Relaxed structures from a DFT study of CH2CH adsorbed on Si-terminated C49-TiSi2(021) (axes a < c < b)

They can include metastable forms and reference structures, such as a clean host or a free molecule. Learned potentials proposed many of the starting structures, and made any amorphous part.

A slab (C2H3Si60Ti30), relaxed in rev-vdW-DF2 with the first 50 atoms held:
95
Lattice="11.7086 0 0 -1.6479 11.592 0 0 0 25" pbc="T T F"
Si 1.822 2.099 6
Si 10.859 4.418 6
Si 8.188 6.736 6
Si 5.517 9.055 6
Si 2.845 11.373 6
Si 8.806 2.053 6.371
Si 6.135 4.371 6.371
Si 3.464 6.689 6.371
Si 0.793 9.008 6.371
Si 9.83 11.326 6.371
Ti 7.108 0.096 7.026
Ti 4.437 2.414 7.026
Ti 1.766 4.732 7.026
Ti -0.906 7.051 7.026
Ti 8.132 9.369 7.026
Ti 11.299 2.226 7.299
Ti 8.627 4.544 7.299
Ti 5.956 6.863 7.299
Ti 3.285 9.181 7.299
Ti 0.614 11.499 7.299
Si 9.6 0.269 7.954
Si 6.929 2.587 7.954
Si 4.258 4.906 7.954
Si 1.586 7.224 7.954
Si -1.085 9.543 7.954
Si 4.876 0.222 8.325
Si 2.205 2.541 8.325
Si -0.466 4.859 8.325
Si 8.571 7.177 8.325
Si 5.9 9.496 8.325
Si 0.732 0.844 9.162
Si 9.77 3.162 9.162
Si 7.098 5.481 9.162
Si 4.427 7.799 9.162
Si 1.756 10.117 9.162
Si 7.717 0.797 9.533
Si 5.045 3.115 9.533
Si 2.374 5.434 9.533
Si -0.297 7.752 9.533
Si 8.74 10.07 9.533
Ti 3.347 1.158 10.188
Ti 0.676 3.477 10.188
Ti 9.713 5.795 10.188
Ti 7.042 8.114 10.188
Ti 4.371 10.432 10.188
Ti 10.209 0.97 10.46
Ti 7.538 3.289 10.46
Ti 4.866 5.607 10.46
Ti 2.195 7.926 10.46
Ti -0.476 10.244 10.46
Si 5.848 1.336 11.132
Si 0.5 5.978 11.13
Si 9.537 8.292 11.132
Si 6.868 10.609 11.134
Si 3.176 3.662 11.156
Si 1.113 1.284 11.481
Si 10.175 3.636 11.502
Si 7.508 5.956 11.508
Si 4.838 8.266 11.511
Si 2.173 10.59 11.505
Si 8.702 1.942 12.319
Si 6.031 4.264 12.333
Si 3.368 6.564 12.326
Si 0.698 8.893 12.316
Si 9.724 11.207 12.332
Si 3.94 1.817 12.805
Si 1.243 4.158 12.822
Si 10.285 6.467 12.8
Si 7.62 8.78 12.804
Si 4.952 11.09 12.804
Ti 11.226 2.178 13.323
Ti 8.582 4.49 13.317
Ti 5.917 6.806 13.338
Ti 3.237 9.124 13.332
Ti 0.573 11.421 13.315
Ti 6.465 2.042 13.61
Ti 1.113 6.696 13.594
Ti 10.152 9.003 13.611
Ti 7.485 11.323 13.612
Ti 3.776 4.38 13.703
Si 1.993 2.28 14.264
Si 4.809 0.099 14.361
Si -0.584 4.781 14.361
Si 8.488 7.085 14.366
Si 5.827 9.401 14.369
Si 8.887 2.152 14.635
Si 6.258 4.472 14.639
Si 3.571 6.833 14.629
Si 0.867 9.108 14.631
Si 9.921 11.433 14.648
C 3.001 3.095 15.596
H 3.889 2.53 15.908
H 1.857 4.862 16.06
C 2.801 4.327 16.171
H 3.482 4.702 16.941

A slab (C2H3Si60Ti30), relaxed in rev-vdW-DF2 with the first 50 atoms held:
95
Lattice="11.7086 0 0 -1.6479 11.592 0 0 0 25" pbc="T T F"
Si 1.822 2.099 6
Si 10.859 4.418 6
Si 8.188 6.736 6
Si 5.517 9.055 6
Si 2.845 11.373 6
Si 8.806 2.053 6.371
Si 6.135 4.371 6.371
Si 3.464 6.689 6.371
Si 0.793 9.008 6.371
Si 9.83 11.326 6.371
Ti 7.108 0.096 7.026
Ti 4.437 2.414 7.026
Ti 1.766 4.732 7.026
Ti -0.906 7.051 7.026
Ti 8.132 9.369 7.026
Ti 11.299 2.226 7.299
Ti 8.627 4.544 7.299
Ti 5.956 6.863 7.299
Ti 3.285 9.181 7.299
Ti 0.614 11.499 7.299
Si 9.6 0.269 7.954
Si 6.929 2.587 7.954
Si 4.258 4.906 7.954
Si 1.586 7.224 7.954
Si -1.085 9.543 7.954
Si 4.876 0.222 8.325
Si 2.205 2.541 8.325
Si -0.466 4.859 8.325
Si 8.571 7.177 8.325
Si 5.9 9.496 8.325
Si 0.732 0.844 9.162
Si 9.77 3.162 9.162
Si 7.098 5.481 9.162
Si 4.427 7.799 9.162
Si 1.756 10.117 9.162
Si 7.717 0.797 9.533
Si 5.045 3.115 9.533
Si 2.374 5.434 9.533
Si -0.297 7.752 9.533
Si 8.74 10.07 9.533
Ti 3.347 1.158 10.188
Ti 0.676 3.477 10.188
Ti 9.713 5.795 10.188
Ti 7.042 8.114 10.188
Ti 4.371 10.432 10.188
Ti 10.209 0.97 10.46
Ti 7.538 3.289 10.46
Ti 4.866 5.607 10.46
Ti 2.195 7.926 10.46
Ti -0.476 10.244 10.46
Si 5.861 1.33 11.117
Si 3.172 3.652 11.104
Si 0.5 5.979 11.131
Si 9.539 8.292 11.136
Si 6.868 10.608 11.135
Si 1.118 1.304 11.505
Si 10.167 3.633 11.524
Si 7.513 5.96 11.534
Si 4.838 8.273 11.502
Si 2.166 10.583 11.51
Si 8.684 1.954 12.345
Si 3.381 6.566 12.33
Si 0.7 8.885 12.322
Si 9.718 11.214 12.329
Si 6.065 4.284 12.353
Si 3.939 1.771 12.704
Si 1.259 4.159 12.803
Si 10.296 6.457 12.818
Si 7.625 8.788 12.816
Si 4.949 11.1 12.792
Ti 5.889 6.839 13.347
Ti 3.245 9.109 13.317
Ti 0.556 11.431 13.336
Ti 11.247 2.187 13.382
Ti 8.569 4.492 13.392
Ti 3.835 4.263 13.545
Ti 6.367 2.06 13.588
Ti 1.139 6.675 13.617
Ti 10.163 9.008 13.61
Ti 7.466 11.335 13.617
Si 2.151 2.393 14.246
Si 4.77 0.03 14.312
Si -0.53 4.763 14.374
Si 8.526 7.115 14.386
Si 5.811 9.411 14.357
Si 3.58 6.743 14.645
Si 0.886 9.093 14.637
Si 9.884 11.41 14.65
Si 8.806 2.172 14.667
Si 6.223 4.699 14.797
C 5.034 3.327 15.223
H 5.543 2.365 15.505
C 3.602 3.238 15.661
H 3.177 4.122 16.154
H 3.44 2.359 16.303

A slab (C2H3Si60Ti30), relaxed in rev-vdW-DF2 with the first 50 atoms held:
95
Lattice="11.7086 0 0 -1.6479 11.592 0 0 0 25" pbc="T T F"
Si 1.822 2.099 6
Si 10.859 4.418 6
Si 8.188 6.736 6
Si 5.517 9.055 6
Si 2.845 11.373 6
Si 8.806 2.053 6.371
Si 6.135 4.371 6.371
Si 3.464 6.689 6.371
Si 0.793 9.008 6.371
Si 9.83 11.326 6.371
Ti 7.108 0.096 7.026
Ti 4.437 2.414 7.026
Ti 1.766 4.732 7.026
Ti -0.906 7.051 7.026
Ti 8.132 9.369 7.026
Ti 11.299 2.226 7.299
Ti 8.627 4.544 7.299
Ti 5.956 6.863 7.299
Ti 3.285 9.181 7.299
Ti 0.614 11.499 7.299
Si 9.6 0.269 7.954
Si 6.929 2.587 7.954
Si 4.258 4.906 7.954
Si 1.586 7.224 7.954
Si -1.085 9.543 7.954
Si 4.876 0.222 8.325
Si 2.205 2.541 8.325
Si -0.466 4.859 8.325
Si 8.571 7.177 8.325
Si 5.9 9.496 8.325
Si 0.732 0.844 9.162
Si 9.77 3.162 9.162
Si 7.098 5.481 9.162
Si 4.427 7.799 9.162
Si 1.756 10.117 9.162
Si 7.717 0.797 9.533
Si 5.045 3.115 9.533
Si 2.374 5.434 9.533
Si -0.297 7.752 9.533
Si 8.74 10.07 9.533
Ti 3.347 1.158 10.188
Ti 0.676 3.477 10.188
Ti 9.713 5.795 10.188
Ti 7.042 8.114 10.188
Ti 4.371 10.432 10.188
Ti 10.209 0.97 10.46
Ti 7.538 3.289 10.46
Ti 4.866 5.607 10.46
Ti 2.195 7.926 10.46
Ti -0.476 10.244 10.46
Si 5.844 1.335 11.132
Si 3.176 3.655 11.13
Si 9.537 8.297 11.132
Si 6.865 10.611 11.133
Si 0.507 5.979 11.156
Si 1.145 1.312 11.502
Si 10.152 3.601 11.481
Si 7.507 5.96 11.505
Si 4.831 8.271 11.511
Si 2.168 10.589 11.508
Si 8.703 1.931 12.332
Si 6.035 4.261 12.316
Si 3.353 6.576 12.326
Si 0.702 8.889 12.333
Si 9.735 11.207 12.319
Si 3.931 1.819 12.801
Si 1.27 4.134 12.821
Si 10.281 6.475 12.805
Si 7.611 8.782 12.803
Si 4.949 11.098 12.804
Ti 11.262 2.147 13.322
Ti 8.555 4.493 13.315
Ti 5.907 6.807 13.332
Ti 3.235 9.134 13.338
Ti 0.566 11.446 13.317
Ti 6.461 2.044 13.611
Ti 3.801 4.363 13.594
Ti 10.149 9.006 13.61
Ti 7.485 11.322 13.612
Ti 1.133 6.674 13.702
Si 11.014 4.612 14.264
Si 4.796 0.127 14.366
Si 2.143 2.415 14.362
Si 8.457 7.095 14.36
Si 5.816 9.411 14.369
Si 8.899 2.157 14.648
Si 6.225 4.458 14.631
Si 3.59 6.815 14.629
Si 0.875 9.144 14.639
Si 9.917 11.42 14.635
C -0.032 5.726 15.595
H -0.718 6.525 15.905
H 1.88 4.847 16.064
C 1.215 5.704 16.171
H 1.487 6.433 16.94

A slab (C2H3Si60Ti30), relaxed in rev-vdW-DF2 with the first 50 atoms held:
95
Lattice="11.7086 0 0 -1.6479 11.592 0 0 0 25" pbc="T T F"
Si 1.822 2.099 6
Si 10.859 4.418 6
Si 8.188 6.736 6
Si 5.517 9.055 6
Si 2.845 11.373 6
Si 8.806 2.053 6.371
Si 6.135 4.371 6.371
Si 3.464 6.689 6.371
Si 0.793 9.008 6.371
Si 9.83 11.326 6.371
Ti 7.108 0.096 7.026
Ti 4.437 2.414 7.026
Ti 1.766 4.732 7.026
Ti -0.906 7.051 7.026
Ti 8.132 9.369 7.026
Ti 11.299 2.226 7.299
Ti 8.627 4.544 7.299
Ti 5.956 6.863 7.299
Ti 3.285 9.181 7.299
Ti 0.614 11.499 7.299
Si 9.6 0.269 7.954
Si 6.929 2.587 7.954
Si 4.258 4.906 7.954
Si 1.586 7.224 7.954
Si -1.085 9.543 7.954
Si 4.876 0.222 8.325
Si 2.205 2.541 8.325
Si -0.466 4.859 8.325
Si 8.571 7.177 8.325
Si 5.9 9.496 8.325
Si 0.732 0.844 9.162
Si 9.77 3.162 9.162
Si 7.098 5.481 9.162
Si 4.427 7.799 9.162
Si 1.756 10.117 9.162
Si 7.717 0.797 9.533
Si 5.045 3.115 9.533
Si 2.374 5.434 9.533
Si -0.297 7.752 9.533
Si 8.74 10.07 9.533
Ti 3.347 1.158 10.188
Ti 0.676 3.477 10.188
Ti 9.713 5.795 10.188
Ti 7.042 8.114 10.188
Ti 4.371 10.432 10.188
Ti 10.209 0.97 10.46
Ti 7.538 3.289 10.46
Ti 4.866 5.607 10.46
Ti 2.195 7.926 10.46
Ti -0.476 10.244 10.46
Si 5.828 1.362 11.128
Si 3.177 3.649 11.148
Si 0.499 5.975 11.138
Si 9.535 8.294 11.146
Si 6.892 10.607 11.12
Si 1.142 1.309 11.507
Si 10.187 3.649 11.506
Si 7.495 5.956 11.514
Si 4.824 8.227 11.477
Si 2.124 10.572 11.478
Si 8.721 1.969 12.341
Si 6.052 4.238 12.34
Si 3.362 6.548 12.323
Si 0.671 8.888 12.324
Si 9.715 11.217 12.328
Si 4.94 11.111 12.618
Si 1.262 4.147 12.81
Si 10.286 6.469 12.83
Si 3.955 1.799 12.886
Si 7.607 8.817 12.893
Ti 3.213 9.092 13.236
Ti 11.269 2.177 13.317
Ti 8.574 4.512 13.325
Ti 5.905 6.825 13.371
Ti 0.553 11.45 13.36
Ti 3.803 4.351 13.623
Ti 1.123 6.69 13.616
Ti 10.148 9.015 13.623
Ti 7.451 11.374 13.609
Ti 6.511 1.966 13.694
Si 5.602 9.446 14.248
Si 3.104 11.489 14.329
Si 2.108 2.452 14.367
Si -0.538 4.759 14.371
Si 8.485 7.089 14.383
Si 6.24 4.439 14.648
Si 3.545 6.787 14.642
Si 0.893 9.111 14.642
Si 9.898 11.44 14.641
Si 8.986 2.255 14.651
C 6.239 0.385 15.358
C 5.638 10.872 15.615
H 6.659 11.337 15.755
H 6.08 1.025 16.244
H 5.485 10.348 16.577

A slab (C2H3Si60Ti30), relaxed in rev-vdW-DF2 with the first 50 atoms held:
95
Lattice="11.7086 0 0 -1.6479 11.592 0 0 0 25" pbc="T T F"
Si 1.822 2.099 6
Si 10.859 4.418 6
Si 8.188 6.736 6
Si 5.517 9.055 6
Si 2.845 11.373 6
Si 8.806 2.053 6.371
Si 6.135 4.371 6.371
Si 3.464 6.689 6.371
Si 0.793 9.008 6.371
Si 9.83 11.326 6.371
Ti 7.108 0.096 7.026
Ti 4.437 2.414 7.026
Ti 1.766 4.732 7.026
Ti -0.906 7.051 7.026
Ti 8.132 9.369 7.026
Ti 11.299 2.226 7.299
Ti 8.627 4.544 7.299
Ti 5.956 6.863 7.299
Ti 3.285 9.181 7.299
Ti 0.614 11.499 7.299
Si 9.6 0.269 7.954
Si 6.929 2.587 7.954
Si 4.258 4.906 7.954
Si 1.586 7.224 7.954
Si -1.085 9.543 7.954
Si 4.876 0.222 8.325
Si 2.205 2.541 8.325
Si -0.466 4.859 8.325
Si 8.571 7.177 8.325
Si 5.9 9.496 8.325
Si 0.732 0.844 9.162
Si 9.77 3.162 9.162
Si 7.098 5.481 9.162
Si 4.427 7.799 9.162
Si 1.756 10.117 9.162
Si 7.717 0.797 9.533
Si 5.045 3.115 9.533
Si 2.374 5.434 9.533
Si -0.297 7.752 9.533
Si 8.74 10.07 9.533
Ti 3.347 1.158 10.188
Ti 0.676 3.477 10.188
Ti 9.713 5.795 10.188
Ti 7.042 8.114 10.188
Ti 4.371 10.432 10.188
Ti 10.209 0.97 10.46
Ti 7.538 3.289 10.46
Ti 4.866 5.607 10.46
Ti 2.195 7.926 10.46
Ti -0.476 10.244 10.46
Si 5.85 1.334 11.131
Si 3.175 3.658 11.126
Si 0.495 5.98 11.131
Si 9.538 8.286 11.14
Si 6.866 10.608 11.139
Si 1.11 1.278 11.483
Si 10.172 3.63 11.509
Si 7.514 5.955 11.516
Si 4.849 8.281 11.514
Si 2.173 10.589 11.508
Si 8.704 1.945 12.324
Si 6.037 4.265 12.328
Si 3.376 6.592 12.318
Si 0.705 8.893 12.319
Si 9.727 11.195 12.334
Si 1.276 4.174 12.717
Si 3.977 1.827 12.795
Si 10.295 6.5 12.795
Si 7.627 8.777 12.82
Si 4.955 11.101 12.819
Ti 11.243 2.165 13.343
Ti 5.912 6.812 13.339
Ti 3.248 9.134 13.336
Ti 0.579 11.435 13.334
Ti 8.597 4.498 13.362
Ti 6.455 2.057 13.608
Ti 3.779 4.388 13.584
Ti 1.125 6.685 13.582
Ti 10.168 9.001 13.611
Ti 7.497 11.337 13.62
Si 1.999 2.293 14.221
Si 4.794 0.129 14.366
Si -0.54 4.662 14.389
Si 8.514 7.073 14.366
Si 5.827 9.402 14.364
Si 8.857 2.175 14.638
Si 6.203 4.474 14.643
Si 3.531 6.807 14.632
Si 0.886 9.098 14.636
Si 9.947 11.416 14.652
C 0.281 3.313 15.427
C 1.739 3.299 15.837
H 2.23 4.281 15.924
H -0.36 2.744 16.113
H 1.947 2.699 16.733
